Relaxed point defects in InAlP2 (P-4m2)

Each is one defect in a periodic cell, named by the atoms that it adds and removes. Nearby atoms may have rearranged, and its site needn't be the most stable one. Unless it was free, the lattice is the bulk crystal's, which may come from another functional.

One interstitial Ni atom (Al12In12NiP24, charge +2, atomic moments summing to 1.6 μB), loosely relaxed in r2SCAN:
49
Lattice="-4.0166 -8.0331 -5.6935 4.0166 -8.0331 5.6935 -8.0331 4.0166 5.6935" pbc="T T T"
Al -6.026 -6.037 -2.858
Al -2.028 -10.032 -2.841
Al -2.019 -6.029 -2.751
P -2.024 -12.049 -1.578
P -6.004 -8.031 -1.577
P -5.965 -4.026 -1.583
P -2.009 -8.048 -1.534
P -2.006 -4.013 -1.526
In -0.095 -11.973 0.018
In -4.02 -8.029 0.004
In -0.007 -8.018 0.018
In -7.933 -4.118 -0.021
In -4.004 -4.028 0.038
In 0.003 -4.03 0.016
In -0.088 -0.085 0.013
P 0.085 -14.059 1.5
P -3.996 -10.041 1.539
P -8.107 -2.008 1.523
P 0.007 -10.016 1.569
P -8.047 -6.061 1.566
P -4.027 -6.048 1.584
P 0.002 -6.023 1.559
P -4.04 -2.006 1.555
P -0.015 -2.033 1.567
Al -6.016 -10.042 2.754
Al -2.006 -10.036 2.845
Al -6.036 -6.02 2.843
Al -2 -6.016 2.845
Al 2.001 -10.052 2.869
Al -6.02 -2.014 2.862
Al -2.029 -2.016 2.853
P -1.977 -8.03 4.129
P 1.99 -8.028 4.126
P -6.05 -4.028 4.145
P -2.013 -4.018 4.135
P -6.042 0.007 4.134
P -6.015 -11.976 4.184
P -6.018 -8.112 4.188
Ni -5.966 -10.055 5.679
In 0.004 -8.028 5.712
In -3.925 -7.931 5.688
In -4.019 -3.997 5.667
In -0.01 -4.008 5.677
In -4.009 -0.006 5.653
P -0.001 -5.997 7.249
P -4.024 -1.998 7.223
P -4.025 -5.98 7.265
Al -2.008 -6.027 8.537
Al -6.021 -2.006 8.526

One interstitial Ni atom (Al12In12NiP24, charge +4), relaxed in r2SCAN:
49
Lattice="-4.0166 -8.0331 -5.6935 4.0166 -8.0331 5.6935 -8.0331 4.0166 5.6935" pbc="T T T"
Ni -3.525 -8.026 -3.227
Al -6.078 -6.01 -2.808
P -2.052 -12.063 -1.563
P -5.987 -8.038 -1.555
P -2.059 -8.031 -1.563
P -2.023 -4.011 -1.562
P -5.994 -4.016 -1.547
In -8.01 -8.049 0.01
In -7.994 -4.009 -0.006
In -4.016 -4.022 0.01
In -4.029 -8.033 0.098
P -0.029 -10.086 1.544
P -7.974 -6.024 1.519
P -7.964 -1.996 1.512
P -3.991 -2.011 1.537
P -0.026 -14.094 1.6
P -4.009 -10.066 1.554
P -4.003 -6.004 1.564
P -0.023 -5.971 1.558
P -0.022 -1.976 1.612
Al -6.021 -10.044 2.822
Al -9.909 -6.072 2.807
Al -6.004 -6.032 2.847
Al -9.897 -1.958 2.8
Al -5.98 -1.99 2.843
Al -2.028 -10.058 2.86
Al -2.028 -6.023 2.864
Al -2.05 -2.032 2.9
P -5.945 -12.051 4.103
P -5.983 -8.049 4.116
P -1.979 -8.04 4.112
P 1.957 -8.042 4.093
P -6.029 -4.012 4.106
P -5.965 0.019 4.11
P -2.033 -4.033 4.157
In -7.999 -8.003 5.586
In -7.984 -0.027 5.581
In -3.975 -8.01 5.671
In -0.009 -8.043 5.695
In -7.916 -4.008 5.748
In -4.02 -4.019 5.729
In -0.023 -4.018 5.708
P -4.014 -6.033 7.238
P 0.008 -6.037 7.217
P -4.012 -2.007 7.246
Al -6.021 -6.044 8.484
Al -1.993 -6.019 8.507
Al -6.021 -2 8.489
In -3.994 -4.03 11.147

One interstitial Ni atom (Al12In12NiP24, charge +3, atomic moments summing to 2.1 μB), loosely relaxed in r2SCAN:
49
Lattice="-4.0166 -8.0331 -5.6935 4.0166 -8.0331 5.6935 -8.0331 4.0166 5.6935" pbc="T T T"
Ni -4.037 -8.02 -2.96
Al -6.077 -5.958 -2.861
P -2.013 -12.082 -1.563
P -5.943 -8.038 -1.616
P -2.042 -8.036 -1.618
P -5.992 -4.006 -1.554
P -1.992 -3.986 -1.561
In -7.994 -4.003 -0.004
In -3.993 -4.018 -0.007
In -3.983 -8.034 0.125
P -3.995 -10.079 1.547
P 0.002 -10.068 1.548
P -7.972 -6.016 1.524
P 0.003 -5.99 1.55
P -7.976 -1.996 1.522
P -4.01 -2.006 1.517
P 0.043 -14.084 1.588
P -4 -5.994 1.561
P 0.03 -1.981 1.589
Al -5.997 -10.047 2.832
Al -1.999 -10.044 2.848
Al -9.942 -6.091 2.831
Al -2.065 -2.081 2.834
Al -5.992 -2.013 2.829
Al -9.924 -1.944 2.83
Al -5.999 -6.037 2.854
Al -2.003 -6.032 2.852
P -5.955 -12.054 4.112
P -5.98 -8.056 4.125
P -1.985 -8.04 4.114
P 1.992 -8.036 4.096
P -6.028 -4.019 4.115
P -2.013 -4.036 4.139
P -5.95 0.017 4.096
In -8.004 -7.973 5.597
In -7.98 -0.052 5.596
In -3.973 -8.021 5.673
In 0.006 -8.036 5.667
In -7.96 -4.013 5.727
In -4.02 -4.032 5.691
In -0.004 -4.021 5.676
In -4.042 -0.012 5.743
P -3.989 -6.029 7.227
P 0.014 -6.029 7.201
P -3.979 -2.027 7.227
Al -5.984 -6.022 8.496
Al -1.977 -6.008 8.498
Al -5.993 -2.014 8.503
In -3.989 -4.017 11.215

One interstitial Ni atom (Al24In24NiP48), loosely relaxed in r2SCAN:
97
Lattice="0 8.0331 11.387 8.0331 -12.0497 0 8.0331 12.0497 0" pbc="T T T"
In 4.031 -4.02 0.004
In 8.033 -4.029 0.006
In 12.047 -4.013 0.007
In 4.005 -0.001 0.013
In 8.024 -0.001 -0.001
In 12.037 -0.001 0.013
In 4.029 4.021 0.001
In 8.032 4.023 0.005
In 12.048 4.013 0.005
P 8.029 -6.055 1.546
P 4.03 -2.016 1.547
P 8.036 -2.012 1.547
P 4.031 2.015 1.544
P 8.033 2.008 1.546
P 8.028 6.047 1.544
P 8.017 -10.03 1.576
P 12.043 -2.007 1.559
P 12.039 2.007 1.556
P 4.013 6.027 1.553
P 12.048 6.021 1.554
P 8.012 10.016 1.571
Ni 8.623 12.033 2.406
Al 10.036 -6.03 2.849
Al 6.03 -2.016 2.842
Al 10.036 -2.009 2.848
Al 2.033 2.013 2.843
Al 6.029 2.015 2.843
Al 10.032 2.01 2.849
Al 6.022 6.026 2.849
Al 10.035 6.032 2.846
Al 10.064 10.037 2.842
Al 6.023 -6.027 2.85
Al 14.044 2.019 2.851
Al 6.014 10.03 2.856
P 6.027 -4.018 4.145
P 10.045 -4.018 4.141
P 6.042 -0.001 4.126
P 10.042 0 4.141
P 14.071 0.002 4.14
P 2.001 4.015 4.145
P 6.029 4.018 4.142
P 10.038 4.02 4.14
P 10.035 8.035 4.147
P 2.015 0.002 4.177
P 14.05 4.019 4.151
P 6.015 8.026 4.153
In 8.03 -8.03 5.693
In 8.037 -4.019 5.693
In 4.061 0.002 5.699
In 8.039 0.003 5.696
In 12.053 0.003 5.692
In 4.014 4.017 5.684
In 8.034 4.022 5.697
In 12.042 4.019 5.696
In 4.013 8.024 5.702
In 8.029 8.032 5.694
In 12.044 8.029 5.689
In 8.034 12.045 5.731
P 8.028 -6.024 7.246
P 8.028 -2.01 7.241
P 4.013 2.014 7.244
P 8.032 2.011 7.244
P 12.048 2.01 7.245
P 4.02 6.011 7.243
P 8.031 6.027 7.248
P 12.041 6.024 7.245
P 4.022 10.042 7.236
P 12.04 10.038 7.24
P 8.027 10.026 7.258
P 8.028 14.068 7.252
Al 6.017 -2.005 8.533
Al 10.045 -2.005 8.521
Al 6.023 2.007 8.538
Al 10.04 2.01 8.54
Al 2.011 6.019 8.526
Al 6.022 6.026 8.544
Al 10.036 6.024 8.544
Al 14.048 6.023 8.535
Al 6.018 10.038 8.547
Al 10.036 10.038 8.546
Al 6.02 14.061 8.544
Al 10.039 14.056 8.543
P 6.02 -0.003 9.833
P 10.065 -0.004 9.824
P 2.034 4.018 9.827
P 6.031 4.013 9.832
P 10.042 4.015 9.839
P 14.051 4.02 9.836
P 2.036 8.033 9.799
P 6.016 8.031 9.84
P 10.037 8.031 9.84
P 14.032 8.035 9.827
P 10.041 12.048 9.839
P 6.031 12.051 9.833
In 8.038 -4.023 11.286
In 8.051 -0.018 11.358
In 8.05 16.074 11.355

One interstitial Ni atom (Al24In24NiP48, charge +1, atomic moments summing to 0.8 μB), relaxed in r2SCAN:
97
Lattice="0 8.0331 11.387 8.0331 -12.0497 0 8.0331 12.0497 0" pbc="T T T"
In 4.035 -4.028 -0.001
In 8.041 -4.033 0.006
In 12.045 -4.014 0.012
In 4.025 0.001 0.013
In 8.035 0.002 0.003
In 12.032 0.003 0.024
In 8.04 4.035 0.005
In 12.049 4.017 0.01
P 8.033 -6.066 1.547
P 4.047 -2.017 1.543
P 8.038 -2.016 1.548
P 4.045 2.019 1.544
P 8.038 2.018 1.547
P 8.033 6.064 1.549
P 8.012 -10.032 1.587
P 12.039 -2.007 1.56
P 12.04 2.011 1.561
P 4.018 6.024 1.553
P 12.051 6.025 1.553
P 8.012 10.038 1.586
Ni 8.637 12.049 2.459
Al 6.022 -6.035 2.848
Al 10.043 -6.031 2.844
Al 2.058 2.066 2.827
Al 6.022 6.036 2.848
Al 10.042 6.032 2.846
Al 10.096 9.988 2.828
Al 6.042 -2.018 2.852
Al 10.033 -2.014 2.855
Al 6.043 2.023 2.851
Al 10.032 2.015 2.855
Al 14.019 2.021 2.877
Al 5.985 10.034 2.877
P 6.031 -4.027 4.14
P 10.038 -4.027 4.141
P 6.039 0.002 4.129
P 10.039 0 4.139
P 6.035 4.028 4.141
P 10.036 4.027 4.142
P 1.997 -0.001 4.193
P 14.06 0.003 4.161
P 2.017 4.023 4.162
P 14.051 4.023 4.162
P 6.023 8.03 4.158
P 10.045 8.029 4.159
In 8.035 -4.017 5.693
In 4.085 0.004 5.718
In 8.041 0.003 5.695
In 12.032 0.004 5.704
In 4.035 4.025 5.695
In 8.036 4.019 5.701
In 12.036 4.022 5.701
In 16.063 4.019 5.698
In 4.01 8.033 5.697
In 8.031 8.033 5.704
In 12.061 8.027 5.693
In 8.007 12.054 5.767
P 8.032 -6.023 7.246
P 8.032 -2.009 7.243
P 4.022 2.015 7.243
P 8.034 2.005 7.245
P 12.045 2.011 7.244
P 4.032 6.027 7.243
P 8.035 6.024 7.249
P 12.042 6.028 7.247
P 4.026 10.041 7.241
P 12.041 10.035 7.242
P 8.026 10.027 7.267
P 8.028 14.082 7.268
Al 6.021 -2.001 8.528
Al 10.05 -2.002 8.517
Al 6.03 2.011 8.542
Al 10.04 2.016 8.539
Al 2.019 6.017 8.516
Al 6.031 6.023 8.549
Al 10.037 6.026 8.55
Al 14.05 6.02 8.528
Al 6.012 14.064 8.547
Al 10.046 14.056 8.541
Al 6.018 10.04 8.558
Al 10.037 10.046 8.552
P 6.014 -0.005 9.83
P 10.067 -0.005 9.821
P 2.033 4.023 9.825
P 6.037 4.011 9.84
P 10.046 4.015 9.842
P 14.046 4.026 9.836
P 2.051 8.032 9.803
P 6.024 8.03 9.844
P 10.045 8.036 9.84
P 14.022 8.034 9.827
P 6.035 12.058 9.838
P 10.049 12.057 9.84
In 8.043 -4.005 11.25
In 8.049 0.007 11.322
In 8.046 16.063 11.329
In 4.033 12.063 11.384

One interstitial Fe atom (Al12FeIn12P24, charge +2, atomic moments summing to 3.6 μB), loosely relaxed in r2SCAN:
49
Lattice="-4.0166 -8.0331 -5.6935 4.0166 -8.0331 5.6935 -8.0331 4.0166 5.6935" pbc="T T T"
Al -6.038 -6.037 -2.858
Al -2.023 -10.033 -2.842
Al -2.01 -6.032 -2.759
P -2.041 -12.051 -1.576
P -6.009 -8.03 -1.573
P -5.97 -4.029 -1.584
P -2.011 -8.047 -1.537
P -2.002 -4.016 -1.534
In -0.097 -11.928 -0.009
In -4.025 -8.033 0.007
In -0.002 -8.016 0.012
In -7.917 -4.151 -0.009
In -4 -4.032 0.028
In -0.083 -0.131 -0.01
P 0.063 -14.063 1.491
P -4.004 -10.042 1.547
P -8.087 -2.013 1.495
P -4.02 -2.008 1.538
P -0.007 -10.01 1.581
P -8.035 -6.078 1.58
P -4.018 -6.042 1.568
P -0.001 -6.024 1.558
P -0.016 -2.046 1.575
Al -6.014 -10.035 2.783
Al -6.016 -6.013 2.846
Al -2.004 -6.012 2.844
Al -5.997 -2.01 2.844
Al 1.997 -10.053 2.865
Al -2.021 -10.034 2.855
Al -2.029 -2.017 2.861
P -1.986 -8.022 4.13
P 1.986 -8.03 4.126
P -6.049 -4.015 4.134
P -2.025 -4.019 4.142
P -6.035 -0.001 4.127
P -6.012 -12.001 4.181
P -6.021 -8.08 4.185
Fe -6.011 -10.037 5.705
In 0 -8.028 5.707
In -3.916 -7.899 5.704
In -4.027 -3.988 5.679
In -0.023 -4.004 5.683
In -8.021 -0.02 5.702
In -4.008 -0.018 5.663
P 0.004 -6.004 7.235
P -4.018 -1.999 7.242
P -4.019 -5.966 7.284
Al -1.99 -6.032 8.537
Al -6.023 -2.007 8.525

One interstitial Fe atom (Al12FeIn12P24, charge +4), relaxed in r2SCAN:
49
Lattice="-4.0166 -8.0331 -5.6935 4.0166 -8.0331 5.6935 -8.0331 4.0166 5.6935" pbc="T T T"
P -3.989 -6.135 -4.038
Fe -4.01 -8.022 -2.854
Al -6.125 -5.922 -2.857
P -5.905 -8.039 -1.672
P -2.114 -8.037 -1.65
P -2.048 -12.098 -1.544
P -6.021 -4.002 -1.529
P -2.01 -3.97 -1.527
In -8.017 -3.99 0.019
In -4.025 -4.015 0.008
In -4.021 -8.032 0.196
P -7.979 -6.008 1.537
P -7.988 -1.985 1.538
P -4.045 -2.005 1.526
P -4.018 -10.095 1.56
P -0.035 -10.093 1.579
P -4.033 -5.98 1.584
P -0.033 -5.969 1.575
P 0.002 -1.898 1.655
Al -6.016 -10.054 2.848
Al -9.936 -6.126 2.842
Al -2.117 -2.12 2.837
Al -6.014 -2.013 2.846
Al -9.913 -1.906 2.847
Al -2.037 -10.046 2.878
Al -6.026 -6.042 2.886
Al -2.041 -6.029 2.877
P -5.964 -12.056 4.126
P -5.993 -8.069 4.145
P -2.008 -8.037 4.121
P 1.949 -8.036 4.098
P -6.073 -4.016 4.134
P -5.936 0.031 4.102
P -2.059 -4.042 4.162
In -8.027 -7.945 5.581
In -7.974 -0.083 5.577
In -3.983 -8.013 5.688
In -0.029 -8.036 5.68
In -4.06 -4.044 5.712
In -0.046 -4.022 5.679
In -7.949 -4.017 5.796
In -4.076 -0.017 5.794
P -4.013 -6.033 7.248
P -0.013 -6.025 7.201
P -3.995 -2.04 7.245
Al -6.004 -6.023 8.509
Al -1.994 -5.997 8.499
Al -6.016 -2.018 8.511
In -4.018 -4.019 11.176

One interstitial Fe atom (Al12FeIn12P24, atomic moments summing to 2.2 μB), relaxed in r2SCAN:
49
Lattice="-4.0166 -8.0331 -5.6935 4.0166 -8.0331 5.6935 -8.0331 4.0166 5.6935" pbc="T T T"
Al -2.016 -10.03 -2.856
Al -6.019 -6.045 -2.866
P -2.043 -12.039 -1.564
P -6.02 -8.043 -1.559
P -2.015 -8.031 -1.562
P -5.986 -4.03 -1.576
P -1.998 -4.022 -1.563
In -0.076 -11.974 0.006
In -4.016 -8.042 0.005
In -7.962 -4.105 -0.018
In -3.995 -4.031 0.002
P 0.014 -14.004 1.54
P 0.001 -6.007 1.548
P -8.063 -2.027 1.515
P -4.016 -2.016 1.544
P -0.003 -1.994 1.544
P -4.024 -10.041 1.572
P -0.009 -9.999 1.561
P -8.021 -6.061 1.572
P -4.012 -6.037 1.563
Al -2.001 -6.02 2.848
Al 2.008 -6.02 2.846
Al -10.047 -2.013 2.834
Al -6.037 -2.011 2.819
Al -2.01 -2.016 2.845
Al -6.025 -10.053 2.881
Al -2.016 -10.039 2.852
Al 1.998 -10.039 2.856
Al -6.009 -6.05 2.874
P -5.98 -12.066 4.146
P -1.995 -8.029 4.139
P 2.009 -8.022 4.144
P -6.03 -4.017 4.128
P -2.016 -4.017 4.146
P -6.025 -0.013 4.132
P -6.039 -8.068 4.175
Fe -6.007 -10.047 5.712
In -3.966 -7.982 5.704
In 0.005 -8.033 5.704
In -8.035 -3.989 5.681
In -4.028 -4.003 5.693
In -0.017 -4.014 5.712
In -8.026 0.013 5.687
In -4.011 -0.022 5.69
P -4.032 -6.003 7.257
P -0.013 -6.026 7.254
P -4.012 -2.013 7.262
Al -2.022 -6.03 8.553
In -4.017 -4.019 11.375

One interstitial Fe atom (Al12FeIn12P24, charge -1, atomic moments summing to 1.7 μB), loosely relaxed in r2SCAN:
49
Lattice="-4.0166 -8.0331 -5.6935 4.0166 -8.0331 5.6935 -8.0331 4.0166 5.6935" pbc="T T T"
Al -2.047 -10.007 -2.854
Fe -4.002 -7.974 -2.856
Al -5.961 -6.075 -2.855
Al -2.052 -6.073 -2.876
P -2.037 -12.039 -1.584
P -5.993 -4.055 -1.559
P -2.027 -4.041 -1.588
P -6.012 -8.041 -1.499
P -2.029 -8.039 -1.527
In -8.051 -8.022 0.024
In -0.003 -8.002 0.015
In -8.004 -4.026 -0.007
In -3.995 -4.011 0.007
In -4.017 -8.042 0.091
P 0.006 -14.034 1.46
P -0.006 -10.036 1.55
P -0.019 -1.973 1.534
P -4.005 -10.076 1.576
P -8.042 -6.011 1.57
P -4.014 -6.003 1.582
P -0.021 -5.988 1.559
P -8.042 -2.025 1.551
P -4.002 -2.007 1.568
Al -6.022 -10.056 2.848
Al 1.991 -6.02 2.839
Al -6.027 -2.017 2.832
Al -1.994 -10.07 2.866
Al -6.031 -6.021 2.856
Al -2.011 -6.015 2.876
Al -1.983 -1.982 2.864
P -5.99 -12.075 4.119
P -6.017 -8.041 4.131
P -2.003 -8.046 4.141
P 1.985 -8.045 4.1
P -6.03 -4.012 4.145
P -6.02 -0.012 4.129
P -2.003 -4.005 4.157
In -8.055 -7.983 5.648
In -4.015 -8.051 5.698
In 0.009 -8.047 5.698
In -4.015 -4.018 5.696
In 0.008 -4.042 5.706
In -8.051 0.017 5.663
P 0.038 -6.05 7.25
P -4.009 -6.034 7.243
P -4.021 -2.016 7.256
Al -6.029 -6.048 8.523
Al -1.981 -6.048 8.52
In -4.012 -3.986 11.292

One interstitial Fe atom (Al12FeIn12P24, charge +1, atomic moments summing to 2.9 μB), relaxed in r2SCAN:
49
Lattice="-4.0166 -8.0331 -5.6935 4.0166 -8.0331 5.6935 -8.0331 4.0166 5.6935" pbc="T T T"
Al -2.019 -10.036 -2.852
Al -6.007 -6.036 -2.841
Al -1.999 -6.032 -2.812
P -2.042 -12.048 -1.572
P -6.013 -8.039 -1.558
P -2.018 -8.043 -1.553
P -5.987 -4.02 -1.569
P -2.009 -4.02 -1.549
In -0.086 -11.965 -0.005
In -4.018 -8.038 0.008
In -0.006 -8.017 -0.005
In -7.947 -4.091 0.003
In -4.001 -4.022 0.019
In -0.077 -0.091 -0.011
P 0.038 -14.059 1.503
P -8.059 -2.01 1.545
P -4.01 -2.008 1.55
P -4.013 -10.043 1.561
P -0.008 -10.013 1.564
P -8.031 -6.057 1.568
P -4.012 -6.035 1.56
P -0.003 -6.024 1.551
P -0.011 -2.037 1.558
Al -6.024 -10.035 2.825
Al -6.013 -6.022 2.847
Al -2.003 -6.018 2.848
Al -6.008 -2.008 2.839
Al 1.998 -10.052 2.854
Al -2.016 -10.034 2.855
Al -2.015 -2.018 2.859
P -1.992 -8.026 4.14
P 1.978 -8.033 4.124
P -6.037 -4.015 4.134
P -2.019 -4.021 4.147
P -6.027 0.003 4.128
P -6.023 -12.029 4.169
P -6.03 -8.052 4.169
Fe -6.005 -10.042 5.676
In -3.946 -7.954 5.707
In 0 -8.029 5.71
In -4.026 -3.998 5.689
In -0.017 -4.009 5.697
In -8.027 -0.016 5.687
In -4.012 -0.012 5.678
P 0.023 -6.012 7.25
P -4.02 -2.001 7.248
P -4.015 -5.989 7.271
Al -1.986 -6.023 8.537
Al -6.029 -2.007 8.529

One interstitial Fe atom (Al12FeIn12P24, charge +3, atomic moments summing to 4.2 μB), relaxed in r2SCAN:
49
Lattice="-4.0166 -8.0331 -5.6935 4.0166 -8.0331 5.6935 -8.0331 4.0166 5.6935" pbc="T T T"
Al -2.027 -10.03 -2.846
Al -6.042 -6.041 -2.849
Al -2.004 -6.033 -2.725
P -2.052 -12.049 -1.584
P -6.005 -8.034 -1.582
P -5.954 -4.026 -1.596
P -2.012 -8.053 -1.535
P -2.004 -4.012 -1.53
In -0.134 -11.918 -0.008
In -4.027 -8.026 0
In -0.011 -8.01 0.021
In -7.873 -4.162 -0.003
In -4 -4.037 0.036
In 0.007 -4.04 0.015
In -0.116 -0.141 -0.018
P 0.098 -14.066 1.473
P -3.998 -10.039 1.533
P -8.11 -2.016 1.484
P -4.032 -2.008 1.537
P -0.003 -10.011 1.581
P -8.035 -6.085 1.585
P -4.021 -6.051 1.576
P -0.002 -6.022 1.562
P -0.017 -2.041 1.572
Al -6.015 -10.036 2.732
Al -2.022 -10.031 2.849
Al -6.014 -5.998 2.842
Al -2.004 -6.008 2.843
Al 1.997 -10.055 2.867
Al -5.99 -2.013 2.859
Al -2.036 -2.018 2.852
P -1.979 -8.022 4.121
P 1.973 -8.027 4.116
P -6.058 -4.017 4.147
P -2.028 -4.016 4.132
P -6.041 0 4.135
P -6.001 -11.964 4.216
P -6.014 -8.12 4.228
Fe -6.017 -10.041 5.715
In -0.005 -8.028 5.708
In -3.876 -7.891 5.714
In -4.02 -3.987 5.671
In -0.033 -4.005 5.674
In -4.001 -0.017 5.653
P 0.011 -5.998 7.236
P -4.027 -1.997 7.233
P -4.015 -5.959 7.29
Al -1.982 -6.049 8.53
Al -6.027 -2.003 8.523
